Relaxed structures from a DFT study of these cases:
- RuO4 adsorbed on a full inhibitor layer of hexafluoroacetylacetone (enol) (bound by Hhfac → C5HO2F6* + ½ H2; 2.5 per nm²) on bare Ru(0001)
- the reaction RuO4 → RuO3* + O* at a full inhibitor layer of hexafluoroacetylacetone (enol) (bound by Hhfac → C5HO2F6* + ½ H2; 2.5 per nm²) on bare Ru(0001)
- the reaction RuO4 → RuO4* (between the inhibitors) at a full inhibitor layer of hexafluoroacetylacetone (enol) (bound by Hhfac → C5HO2F6* + ½ H2; 2.5 per nm²) on bare Ru(0001)
- the reaction [C5HF6O2]* + RuO4 → [C5HF6O2]O2RuO2* at a full inhibitor layer of hexafluoroacetylacetone (enol) (bound by Hhfac → C5HO2F6* + ½ H2; 2.5 per nm²) on bare Ru(0001)
- RuO4 adsorbed on a full inhibitor layer of hexafluoroacetylacetone (enol) (bound by Hhfac → C5HO2F6* + ½ H2; 2.5 per nm²), less one molecule per cell, on bare Ru(0001)
- the reaction RuO4 → RuO3* + O* at a full inhibitor layer of hexafluoroacetylacetone (enol) (bound by Hhfac → C5HO2F6* + ½ H2; 2.5 per nm²), less one molecule per cell, on bare Ru(0001)

They can include metastable forms and reference structures, such as a clean host or a free molecule. Learned potentials proposed many of the starting structures, and made any amorphous part.

A slab (C20F24H4O12Ru101), relaxed in r2SCAN+rVV10 with the first 50 atoms held:
161
Lattice="13.485 0 0 -6.7425 11.6784 0 0 0 27.5" pbc="T T F"
Ru 0 1.557 6
Ru 2.697 1.557 6
Ru 5.394 1.557 6
Ru 8.091 1.557 6
Ru 10.788 1.557 6
Ru -1.349 3.893 6
Ru 1.348 3.893 6
Ru 4.045 3.893 6
Ru 6.742 3.893 6
Ru 9.439 3.893 6
Ru -2.697 6.229 6
Ru 0 6.229 6
Ru 2.697 6.229 6
Ru 5.394 6.229 6
Ru 8.091 6.229 6
Ru -4.046 8.564 6
Ru -1.349 8.564 6
Ru 1.348 8.564 6
Ru 4.045 8.564 6
Ru 6.742 8.564 6
Ru -5.394 10.9 6
Ru -2.697 10.9 6
Ru 0 10.9 6
Ru 2.697 10.9 6
Ru 5.394 10.9 6
Ru 1.348 0.779 8.126
Ru 4.045 0.779 8.126
Ru 6.742 0.779 8.126
Ru 9.439 0.779 8.126
Ru 12.136 0.779 8.126
Ru 0 3.114 8.126
Ru 2.697 3.114 8.126
Ru 5.394 3.114 8.126
Ru 8.091 3.114 8.126
Ru 10.788 3.114 8.126
Ru -1.349 5.45 8.126
Ru 1.348 5.45 8.126
Ru 4.045 5.45 8.126
Ru 6.742 5.45 8.126
Ru 9.439 5.45 8.126
Ru -2.697 7.786 8.126
Ru 0 7.786 8.126
Ru 2.697 7.786 8.126
Ru 5.394 7.786 8.126
Ru 8.091 7.786 8.126
Ru -4.046 10.121 8.126
Ru -1.349 10.121 8.126
Ru 1.348 10.121 8.126
Ru 4.045 10.121 8.126
Ru 6.742 10.121 8.126
Ru 8.088 1.549 10.228
Ru -0.011 1.556 10.242
Ru 1.355 3.864 10.235
Ru 6.733 3.87 10.233
Ru -0.019 6.246 10.225
Ru 2.713 6.241 10.219
Ru 5.4 6.235 10.219
Ru 8.101 6.241 10.23
Ru -4.053 8.547 10.25
Ru 1.337 8.559 10.242
Ru -5.4 10.892 10.244
Ru 5.377 1.541 10.295
Ru 2.713 1.567 10.268
Ru 10.787 1.554 10.267
Ru -1.347 3.889 10.255
Ru 4.043 3.899 10.266
Ru 9.438 3.902 10.261
Ru -2.695 6.235 10.256
Ru -1.339 8.561 10.271
Ru 4.057 8.581 10.253
Ru 6.759 8.586 10.29
Ru -2.705 10.905 10.252
Ru -0.02 10.906 10.269
Ru 2.694 10.902 10.26
Ru 5.403 10.905 10.264
Ru 1.366 5.448 12.211
Ru 6.747 5.425 12.229
Ru 1.387 0.811 12.309
Ru 6.76 0.792 12.31
Ru 9.402 0.781 12.274
Ru 12.15 0.789 12.305
Ru 5.363 3.117 12.302
Ru 8.069 3.093 12.27
Ru 10.772 3.103 12.314
Ru 0.009 3.171 12.334
Ru 2.704 3.151 12.316
Ru -1.318 5.406 12.296
Ru 9.434 5.447 12.292
Ru 4.089 5.512 12.317
Ru -2.678 7.785 12.297
Ru 2.679 7.805 12.275
Ru 5.372 7.773 12.293
Ru -4.024 10.134 12.269
Ru -1.343 10.115 12.284
Ru 1.324 10.129 12.279
Ru 4.044 10.127 12.292
Ru 4.008 0.694 12.374
Ru 8.095 7.722 12.44
Ru 0.007 7.782 12.465
Ru 6.725 10.152 12.45
O 8.079 1.53 14.007
O -0.338 4.54 14.014
O 5.004 6.563 14.005
O -3.694 11.125 14.035
C 0.739 5.421 14.219
C 6.258 5.955 14.204
O 2.404 7.922 14.245
C 1.816 0.085 14.294
O 12.329 0.694 14.303
O 9.293 5.558 14.296
O 10.616 3.022 14.36
C 1.088 7.947 14.449
C 0.246 6.802 14.465
C 7.317 6.973 14.492
C -6.048 10.786 14.455
C 6.073 11.162 14.512
C 8.702 6.709 14.553
F 2.359 3.749 14.733
F 5.321 3.8 14.733
F -2.704 7.844 14.725
F 1.23 10.29 14.702
F 3.885 10.267 14.684
H -0.691 6.88 15.012
H 6.983 7.85 15.028
H 7.681 9.875 14.984
C 6.106 4.838 15.217
C 1.701 4.851 15.244
F 5.992 0.582 15.258
C 8.144 1.593 15.305
C 0.715 9.143 15.295
C -3.874 7.572 15.415
F -0.593 9.344 15.443
C 5.093 10.361 15.351
F 3.212 1.557 15.523
C 10.285 2.825 15.545
F 7.282 4.297 15.533
C 2.047 0.892 15.563
F 2.647 5.705 15.613
F 5.463 9.121 15.649
F 1.059 1.745 15.819
F -4.363 8.742 15.798
C 9.163 2.129 16.043
C 6.927 1.068 16.084
F 1.074 4.43 16.343
F -1.957 4.695 16.311
F 5.506 5.227 16.342
F -3.492 6.909 16.506
F 1.273 9.076 16.499
F 4.826 11.001 16.487
F 2.127 0.051 16.623
F -1.101 2.723 16.594
C 11.248 3.42 16.595
F 6.368 2.041 16.812
F 7.288 0.094 16.931
H 9.047 2.102 17.117
O 7.209 7.309 17.516
F 10.74 3.377 17.834
O 8.203 4.806 18.141
Ru 7.714 6.294 18.776
O 9.008 7.008 19.587
O 6.438 6.055 19.849

A slab (C20F24H4O12Ru101), relaxed in r2SCAN+rVV10 with the first 50 atoms held:
161
Lattice="13.485 0 0 -6.7425 11.6784 0 0 0 27.5" pbc="T T F"
Ru 0 1.557 6
Ru 2.697 1.557 6
Ru 5.394 1.557 6
Ru 8.091 1.557 6
Ru 10.788 1.557 6
Ru -1.349 3.893 6
Ru 1.348 3.893 6
Ru 4.045 3.893 6
Ru 6.742 3.893 6
Ru 9.439 3.893 6
Ru -2.697 6.229 6
Ru 0 6.229 6
Ru 2.697 6.229 6
Ru 5.394 6.229 6
Ru 8.091 6.229 6
Ru -4.046 8.564 6
Ru -1.349 8.564 6
Ru 1.348 8.564 6
Ru 4.045 8.564 6
Ru 6.742 8.564 6
Ru -5.394 10.9 6
Ru -2.697 10.9 6
Ru 0 10.9 6
Ru 2.697 10.9 6
Ru 5.394 10.9 6
Ru 1.348 0.779 8.126
Ru 4.045 0.779 8.126
Ru 6.742 0.779 8.126
Ru 9.439 0.779 8.126
Ru 12.136 0.779 8.126
Ru 0 3.114 8.126
Ru 2.697 3.114 8.126
Ru 5.394 3.114 8.126
Ru 8.091 3.114 8.126
Ru 10.788 3.114 8.126
Ru -1.349 5.45 8.126
Ru 1.348 5.45 8.126
Ru 4.045 5.45 8.126
Ru 6.742 5.45 8.126
Ru 9.439 5.45 8.126
Ru -2.697 7.786 8.126
Ru 0 7.786 8.126
Ru 2.697 7.786 8.126
Ru 5.394 7.786 8.126
Ru 8.091 7.786 8.126
Ru -4.046 10.121 8.126
Ru -1.349 10.121 8.126
Ru 1.348 10.121 8.126
Ru 4.045 10.121 8.126
Ru 6.742 10.121 8.126
Ru 8.08 1.544 10.245
Ru -0.012 1.561 10.241
Ru 10.786 1.553 10.246
Ru 1.355 3.866 10.237
Ru 6.73 3.87 10.237
Ru 9.439 3.903 10.241
Ru -0.014 6.242 10.229
Ru 2.711 6.24 10.227
Ru 5.401 6.235 10.224
Ru 8.101 6.241 10.232
Ru 1.34 8.562 10.245
Ru -5.401 10.889 10.242
Ru 5.379 1.546 10.289
Ru 2.712 1.567 10.26
Ru -1.344 3.893 10.265
Ru 4.044 3.901 10.268
Ru -2.692 6.239 10.255
Ru -4.054 8.549 10.252
Ru -1.34 8.562 10.272
Ru 4.06 8.578 10.255
Ru 6.758 8.584 10.294
Ru -2.703 10.904 10.25
Ru -0.014 10.909 10.271
Ru 2.691 10.902 10.26
Ru 5.402 10.908 10.262
Ru 1.378 5.448 12.232
Ru 6.751 5.417 12.238
Ru 1.37 0.811 12.292
Ru 6.738 0.795 12.335
Ru 9.428 0.798 12.272
Ru 12.148 0.795 12.303
Ru 2.714 3.142 12.307
Ru 5.364 3.117 12.305
Ru 8.104 3.105 12.264
Ru 10.76 3.096 12.28
Ru 0.009 3.168 12.346
Ru -1.322 5.406 12.3
Ru 9.445 5.441 12.286
Ru 4.085 5.506 12.328
Ru -2.681 7.79 12.297
Ru 2.68 7.808 12.28
Ru 5.376 7.768 12.299
Ru -4.024 10.137 12.277
Ru -1.345 10.11 12.284
Ru 1.327 10.142 12.284
Ru 4.042 10.128 12.289
Ru 3.99 0.703 12.362
Ru 8.092 7.715 12.447
Ru 6.725 10.15 12.446
Ru 0.009 7.797 12.451
O 9.411 2.296 13.993
O -0.32 4.593 13.999
O 5.016 6.545 14.007
O -3.742 11.158 14.043
C 0.735 5.484 14.24
C 6.269 5.933 14.22
O 2.393 7.944 14.248
C 1.756 0.1 14.28
O 12.272 0.661 14.307
O 9.289 5.499 14.293
O 6.682 1.035 14.388
C 0.22 6.856 14.449
C 1.078 7.985 14.448
C 7.335 6.946 14.506
C -6.082 10.782 14.474
C 6.035 11.136 14.516
C 8.715 6.657 14.558
F 3.839 10.276 14.631
F -2.699 7.826 14.711
F 1.233 10.316 14.739
F 5.346 3.788 14.806
F 2.45 3.971 14.907
H -0.717 6.94 14.993
H 7.67 9.882 15.014
H 7.018 7.825 15.053
C 9.348 2.178 15.284
F 11.438 3.285 15.276
C 6.094 4.852 15.274
C 0.703 9.171 15.301
C 5.048 10.299 15.312
F 3.092 1.707 15.373
C 1.631 4.961 15.353
C -3.852 7.512 15.417
F -0.61 9.375 15.422
C 1.961 0.997 15.485
F 5.386 9.035 15.521
C 7.103 1.141 15.559
F 0.939 1.824 15.701
F 7.258 4.337 15.678
F -4.358 8.665 15.832
F 2.419 5.899 15.873
C 8.345 1.607 16.024
C 10.493 2.813 16.081
F 5.069 0.079 16.166
F 0.901 4.446 16.352
F 5.446 5.3 16.35
F -3.439 6.827 16.479
F 1.229 9.086 16.519
F 4.777 10.866 16.482
F 2.104 0.24 16.605
C 6.091 0.763 16.66
F 10.024 3.834 16.819
F 11.044 1.929 16.919
H 8.485 1.607 17.097
F 5.621 1.876 17.248
F 6.684 0.016 17.607
O 7.166 9.644 17.68
O -0.244 0.511 18.516
Ru 7.224 10.738 18.971
O -4.659 11.011 19.415
O 6.388 10.092 20.283

A slab (C20F24H4O12Ru101), relaxed in r2SCAN+rVV10 with the first 50 atoms held:
161
Lattice="13.485 0 0 -6.7425 11.6784 0 0 0 27.5" pbc="T T F"
Ru 0 1.557 6
Ru 2.697 1.557 6
Ru 5.394 1.557 6
Ru 8.091 1.557 6
Ru 10.788 1.557 6
Ru -1.349 3.893 6
Ru 1.348 3.893 6
Ru 4.045 3.893 6
Ru 6.742 3.893 6
Ru 9.439 3.893 6
Ru -2.697 6.229 6
Ru 0 6.229 6
Ru 2.697 6.229 6
Ru 5.394 6.229 6
Ru 8.091 6.229 6
Ru -4.046 8.564 6
Ru -1.349 8.564 6
Ru 1.348 8.564 6
Ru 4.045 8.564 6
Ru 6.742 8.564 6
Ru -5.394 10.9 6
Ru -2.697 10.9 6
Ru 0 10.9 6
Ru 2.697 10.9 6
Ru 5.394 10.9 6
Ru 1.348 0.779 8.126
Ru 4.045 0.779 8.126
Ru 6.742 0.779 8.126
Ru 9.439 0.779 8.126
Ru 12.136 0.779 8.126
Ru 0 3.114 8.126
Ru 2.697 3.114 8.126
Ru 5.394 3.114 8.126
Ru 8.091 3.114 8.126
Ru 10.788 3.114 8.126
Ru -1.349 5.45 8.126
Ru 1.348 5.45 8.126
Ru 4.045 5.45 8.126
Ru 6.742 5.45 8.126
Ru 9.439 5.45 8.126
Ru -2.697 7.786 8.126
Ru 0 7.786 8.126
Ru 2.697 7.786 8.126
Ru 5.394 7.786 8.126
Ru 8.091 7.786 8.126
Ru -4.046 10.121 8.126
Ru -1.349 10.121 8.126
Ru 1.348 10.121 8.126
Ru 4.045 10.121 8.126
Ru 6.742 10.121 8.126
Ru 8.095 1.553 10.242
Ru -1.35 3.881 10.245
Ru 1.355 3.874 10.239
Ru 6.744 3.873 10.236
Ru 2.724 6.244 10.22
Ru 5.404 6.232 10.215
Ru 8.109 6.241 10.236
Ru -0.009 6.251 10.235
Ru -1.35 8.536 10.219
Ru -2.717 10.913 10.216
Ru 0.024 10.907 10.249
Ru 0.007 1.552 10.256
Ru 2.689 1.556 10.274
Ru 5.393 1.556 10.268
Ru 10.79 1.558 10.27
Ru 4.042 3.899 10.264
Ru 9.439 3.904 10.271
Ru -2.697 6.231 10.264
Ru -4.046 8.551 10.261
Ru 1.322 8.564 10.271
Ru 4.05 8.589 10.264
Ru 6.758 8.581 10.288
Ru -5.415 10.905 10.25
Ru 2.69 10.901 10.264
Ru 5.394 10.909 10.265
Ru 6.76 5.428 12.229
Ru 1.4 5.453 12.204
Ru -1.372 10.173 12.242
Ru 4.076 0.747 12.3
Ru 6.722 0.807 12.323
Ru 9.403 0.792 12.298
Ru 12.154 0.794 12.31
Ru 2.706 3.118 12.308
Ru 5.383 3.136 12.297
Ru 8.069 3.076 12.295
Ru 10.786 3.113 12.315
Ru 0.02 3.158 12.315
Ru -1.304 5.39 12.294
Ru 4.101 5.511 12.313
Ru 9.447 5.471 12.319
Ru -2.689 7.791 12.316
Ru 2.695 7.811 12.305
Ru 5.381 7.768 12.286
Ru -4.065 10.131 12.273
Ru 4.025 10.123 12.299
Ru 1.415 0.756 12.378
Ru 8.087 7.73 12.408
Ru 1.331 10.135 12.411
Ru 6.69 10.13 12.409
Ru 0.037 7.7 12.478
O -1.379 8.703 13.669
O -1.324 11.594 13.77
O -0.218 4.587 14.013
O 5.052 6.586 13.996
O 8.327 1.718 14.141
C 0.908 5.361 14.21
C 6.297 5.96 14.193
O -3.99 10.455 14.204
O 0.907 10.163 14.266
C -5.002 11.389 14.344
O 12.289 0.731 14.355
O 10.953 3.256 14.35
O 9.348 5.594 14.365
O 2.692 7.921 14.39
C 0.578 6.828 14.472
C 7.357 6.97 14.522
C 7.202 10.637 14.519
C 5.917 11.191 14.612
F 2.261 3.453 14.671
F 3.664 10.456 14.714
F 5.269 3.89 14.827
C 8.7 6.633 14.773
C 1.69 7.585 15.034
H 7.337 9.693 15.036
Ru -0.831 10.103 15.018
H -0.328 6.894 15.081
H 6.986 7.812 15.096
C 1.873 4.68 15.162
C 6.107 4.889 15.253
F 3.001 5.373 15.33
F 3.268 1.192 15.417
C 8.484 1.886 15.411
C 4.853 10.43 15.399
C 10.631 3.116 15.543
C 2.092 0.555 15.564
F 7.261 4.296 15.589
F -2.764 7.543 15.641
F 5.138 9.154 15.646
F 6.16 1.471 15.709
F 1.145 1.452 15.85
C -4.056 7.345 15.918
C 9.528 2.451 16.09
F -1.586 5.011 16.247
C 7.346 1.382 16.311
F -4.598 8.515 16.264
F 1.361 4.455 16.369
F 5.568 5.377 16.373
C 1.756 7.928 16.547
F 7.565 0.085 16.614
F -0.777 3.024 16.623
C -1.894 3.753 16.572
O -1.204 9.897 16.606
F 4.627 11.045 16.56
F -4.521 11.438 16.647
F 1.837 9.247 16.744
F 9.366 6.532 16.99
F 2.846 7.372 17.084
H 9.442 2.476 17.164
F 0.683 7.466 17.193
F 7.269 2.049 17.464
F 11.067 3.78 17.806

A slab (C20F24H4O12Ru101), relaxed in r2SCAN+rVV10 with the first 50 atoms held:
161
Lattice="13.485 0 0 -6.7425 11.6784 0 0 0 27.5" pbc="T T F"
Ru 0 1.557 6
Ru 2.697 1.557 6
Ru 5.394 1.557 6
Ru 8.091 1.557 6
Ru 10.788 1.557 6
Ru -1.349 3.893 6
Ru 1.348 3.893 6
Ru 4.045 3.893 6
Ru 6.742 3.893 6
Ru 9.439 3.893 6
Ru -2.697 6.229 6
Ru 0 6.229 6
Ru 2.697 6.229 6
Ru 5.394 6.229 6
Ru 8.091 6.229 6
Ru -4.046 8.564 6
Ru -1.349 8.564 6
Ru 1.348 8.564 6
Ru 4.045 8.564 6
Ru 6.742 8.564 6
Ru -5.394 10.9 6
Ru -2.697 10.9 6
Ru 0 10.9 6
Ru 2.697 10.9 6
Ru 5.394 10.9 6
Ru 1.348 0.779 8.126
Ru 4.045 0.779 8.126
Ru 6.742 0.779 8.126
Ru 9.439 0.779 8.126
Ru 12.136 0.779 8.126
Ru 0 3.114 8.126
Ru 2.697 3.114 8.126
Ru 5.394 3.114 8.126
Ru 8.091 3.114 8.126
Ru 10.788 3.114 8.126
Ru -1.349 5.45 8.126
Ru 1.348 5.45 8.126
Ru 4.045 5.45 8.126
Ru 6.742 5.45 8.126
Ru 9.439 5.45 8.126
Ru -2.697 7.786 8.126
Ru 0 7.786 8.126
Ru 2.697 7.786 8.126
Ru 5.394 7.786 8.126
Ru 8.091 7.786 8.126
Ru -4.046 10.121 8.126
Ru -1.349 10.121 8.126
Ru 1.348 10.121 8.126
Ru 4.045 10.121 8.126
Ru 6.742 10.121 8.126
Ru -0.011 1.556 10.236
Ru 5.387 1.558 10.24
Ru -1.355 3.871 10.246
Ru 1.345 3.878 10.232
Ru 6.743 3.87 10.247
Ru 2.727 6.238 10.217
Ru 5.413 6.229 10.225
Ru 8.098 6.234 10.245
Ru -0.013 6.251 10.231
Ru -4.046 8.544 10.235
Ru -1.358 8.54 10.211
Ru 4.051 8.585 10.25
Ru -5.409 10.903 10.228
Ru 8.081 1.548 10.266
Ru 2.709 1.564 10.26
Ru 10.774 1.568 10.264
Ru 4.057 3.904 10.272
Ru 9.441 3.901 10.276
Ru -2.703 6.234 10.266
Ru 1.325 8.557 10.27
Ru 6.763 8.589 10.282
Ru -2.693 10.91 10.263
Ru -0.011 10.914 10.275
Ru 2.698 10.905 10.251
Ru 5.403 10.906 10.26
Ru 1.4 5.463 12.196
Ru 1.374 0.815 12.308
Ru 9.415 0.766 12.285
Ru 12.145 0.798 12.294
Ru 8.118 3.091 12.339
Ru 0.018 3.152 12.311
Ru 2.677 3.159 12.296
Ru 5.38 3.204 12.343
Ru -1.313 5.382 12.282
Ru 6.749 5.421 12.284
Ru 4.126 5.505 12.328
Ru 9.445 5.46 12.324
Ru -2.755 7.759 12.321
Ru 2.7 7.787 12.293
Ru 5.387 7.793 12.272
Ru -4.056 10.148 12.251
Ru -1.353 10.119 12.345
Ru 1.397 10.134 12.322
Ru 4.053 10.121 12.287
Ru 3.938 0.676 12.405
Ru 6.744 0.744 12.405
Ru 10.766 3.11 12.353
Ru 0.057 7.695 12.444
Ru 8.11 7.745 12.416
Ru 6.729 10.156 12.439
O 5.305 1.665 13.483
O -1.426 8.534 13.506
O -0.167 4.601 13.974
O 5.1 6.703 13.987
O -3.745 11.14 14.021
C 0.93 5.404 14.21
C 1.772 0.085 14.305
O 12.328 0.702 14.302
C 6.341 6.095 14.254
O 1.369 10.133 14.329
O 7.908 2.565 14.371
O 11.013 3.362 14.384
O 9.328 5.6 14.372
O 2.705 7.877 14.387
C 0.559 6.845 14.473
C 7.429 7.104 14.478
C -6.073 10.773 14.455
Ru -0.219 10.926 14.479
C 6.058 11.168 14.52
F 2.38 3.561 14.613
C 8.772 6.717 14.705
F 3.874 10.31 14.663
C 1.643 7.656 14.986
H 7.119 7.982 15.033
H 7.668 9.868 14.993
H -0.354 6.922 15.063
F 5.288 4.17 15.172
C 1.889 4.73 15.173
C 5.067 10.373 15.347
C 8.321 2.384 15.547
C 6.093 5.208 15.466
F 2.957 5.471 15.455
O -1.479 11.072 15.54
C 1.999 0.84 15.612
F 3.171 1.48 15.629
C 10.653 3.263 15.579
F -2.608 7.397 15.596
F 5.421 9.124 15.633
C -3.924 7.468 15.788
F 1.016 1.7 15.88
F -4.256 8.76 15.903
F 7.226 4.721 15.993
F 6.053 1.898 16.144
C 9.535 2.663 16.14
F -1.393 5.052 16.231
F 1.328 4.376 16.32
F 5.492 5.911 16.443
C 1.516 8.188 16.428
C 7.303 1.79 16.549
F 4.803 11.004 16.488
C -1.87 3.87 16.629
F 0.347 8.832 16.592
F -4.708 11.631 16.636
F 7.593 0.461 16.704
F -0.853 3.036 16.848
F 2.506 9.003 16.761
F 9.289 6.87 16.962
H 9.559 2.546 17.212
F 1.519 7.144 17.271
F 7.399 2.339 17.762
F 11.005 4.078 17.807

A slab (C20F24H4O12Ru101), relaxed in r2SCAN+rVV10 with the first 50 atoms held:
161
Lattice="13.485 0 0 -6.7425 11.6784 0 0 0 27.5" pbc="T T F"
Ru 0 1.557 6
Ru 2.697 1.557 6
Ru 5.394 1.557 6
Ru 8.091 1.557 6
Ru 10.788 1.557 6
Ru -1.349 3.893 6
Ru 1.348 3.893 6
Ru 4.045 3.893 6
Ru 6.742 3.893 6
Ru 9.439 3.893 6
Ru -2.697 6.229 6
Ru 0 6.229 6
Ru 2.697 6.229 6
Ru 5.394 6.229 6
Ru 8.091 6.229 6
Ru -4.046 8.564 6
Ru -1.349 8.564 6
Ru 1.348 8.564 6
Ru 4.045 8.564 6
Ru 6.742 8.564 6
Ru -5.394 10.9 6
Ru -2.697 10.9 6
Ru 0 10.9 6
Ru 2.697 10.9 6
Ru 5.394 10.9 6
Ru 1.348 0.779 8.126
Ru 4.045 0.779 8.126
Ru 6.742 0.779 8.126
Ru 9.439 0.779 8.126
Ru 12.136 0.779 8.126
Ru 0 3.114 8.126
Ru 2.697 3.114 8.126
Ru 5.394 3.114 8.126
Ru 8.091 3.114 8.126
Ru 10.788 3.114 8.126
Ru -1.349 5.45 8.126
Ru 1.348 5.45 8.126
Ru 4.045 5.45 8.126
Ru 6.742 5.45 8.126
Ru 9.439 5.45 8.126
Ru -2.697 7.786 8.126
Ru 0 7.786 8.126
Ru 2.697 7.786 8.126
Ru 5.394 7.786 8.126
Ru 8.091 7.786 8.126
Ru -4.046 10.121 8.126
Ru -1.349 10.121 8.126
Ru 1.348 10.121 8.126
Ru 4.045 10.121 8.126
Ru 6.742 10.121 8.126
Ru -0.015 1.553 10.241
Ru 8.091 1.551 10.232
Ru 1.352 3.866 10.234
Ru 6.744 3.885 10.244
Ru -0.021 6.242 10.229
Ru 2.71 6.241 10.22
Ru 5.406 6.229 10.24
Ru 8.101 6.227 10.244
Ru -4.048 8.553 10.23
Ru 1.34 8.558 10.244
Ru -5.406 10.901 10.237
Ru -2.7 10.91 10.24
Ru 5.386 1.539 10.279
Ru 2.714 1.566 10.263
Ru 10.786 1.556 10.272
Ru -1.353 3.89 10.26
Ru 4.038 3.906 10.259
Ru 9.436 3.914 10.278
Ru -2.702 6.225 10.265
Ru -1.341 8.557 10.265
Ru 4.066 8.574 10.265
Ru 6.743 8.583 10.283
Ru -0.016 10.904 10.267
Ru 2.698 10.897 10.265
Ru 5.401 10.905 10.26
Ru 1.36 5.439 12.219
Ru -4.016 10.142 12.246
Ru 1.388 0.814 12.31
Ru 6.765 0.786 12.306
Ru 9.404 0.774 12.278
Ru 12.154 0.779 12.312
Ru 2.693 3.145 12.305
Ru 5.363 3.117 12.269
Ru 8.074 3.093 12.278
Ru 10.768 3.101 12.328
Ru 0.006 3.168 12.333
Ru -1.324 5.402 12.302
Ru 6.763 5.433 12.293
Ru 4.08 5.507 12.319
Ru 5.39 7.737 12.338
Ru -2.691 7.79 12.271
Ru 2.677 7.797 12.283
Ru 8.104 7.819 12.268
Ru -1.345 10.109 12.279
Ru 1.324 10.125 12.282
Ru 4.05 10.119 12.3
Ru 4.016 0.701 12.361
Ru 9.405 5.48 12.367
Ru -0.004 7.777 12.458
Ru 6.742 10.132 12.463
O 8.048 1.486 14.021
O -0.364 4.507 14.009
O -3.648 11.134 14.01
O 5.022 6.467 14.062
C 0.703 5.397 14.224
O 2.371 7.888 14.247
C 1.846 0.061 14.281
O 12.375 0.608 14.296
C 6.204 5.737 14.34
O 10.606 2.942 14.382
O 9.283 5.435 14.386
C 0.201 6.777 14.447
C 1.049 7.918 14.432
F 5.174 3.478 14.465
F -3.671 8.177 14.546
C -5.978 10.72 14.459
C 6.127 11.065 14.484
H 7.16 7.587 14.709
F 1.213 10.248 14.702
F 3.933 10.194 14.671
F 2.399 3.812 14.779
H -0.744 6.863 14.979
H 7.787 9.83 15.02
C 5.845 4.505 15.158
C 7.201 6.591 15.19
F 5.985 0.47 15.267
C 8.126 1.503 15.319
C 1.645 4.851 15.282
C 8.696 6.159 15.344
C 0.668 9.105 15.278
C 5.16 10.253 15.319
F -0.645 9.315 15.393
C 2.063 0.885 15.541
F 3.216 1.573 15.487
C 10.268 2.739 15.563
F 6.969 3.922 15.574
F 5.527 9.004 15.563
F 2.508 5.756 15.727
C -3.907 7.417 15.672
F 1.061 1.724 15.788
C 6.928 0.928 16.102
C 9.149 2.03 16.057
F -2.715 7.069 16.131
F 5.045 4.726 16.185
F 0.987 4.36 16.333
F -1.848 4.534 16.309
O 6.697 6.762 16.517
F -4.473 8.256 16.541
F 1.193 9.018 16.493
F 4.915 10.856 16.48
F 2.165 0.06 16.611
C 11.219 3.317 16.637
O 8.823 5.425 16.585
F -1.202 2.514 16.755
F 6.361 1.84 16.895
F 0.581 11.6 16.894
H 9.046 1.975 17.131
F 10.631 3.391 17.842
Ru 7.596 5.887 17.931
O 6.744 4.525 18.406
O 8.276 6.978 18.999
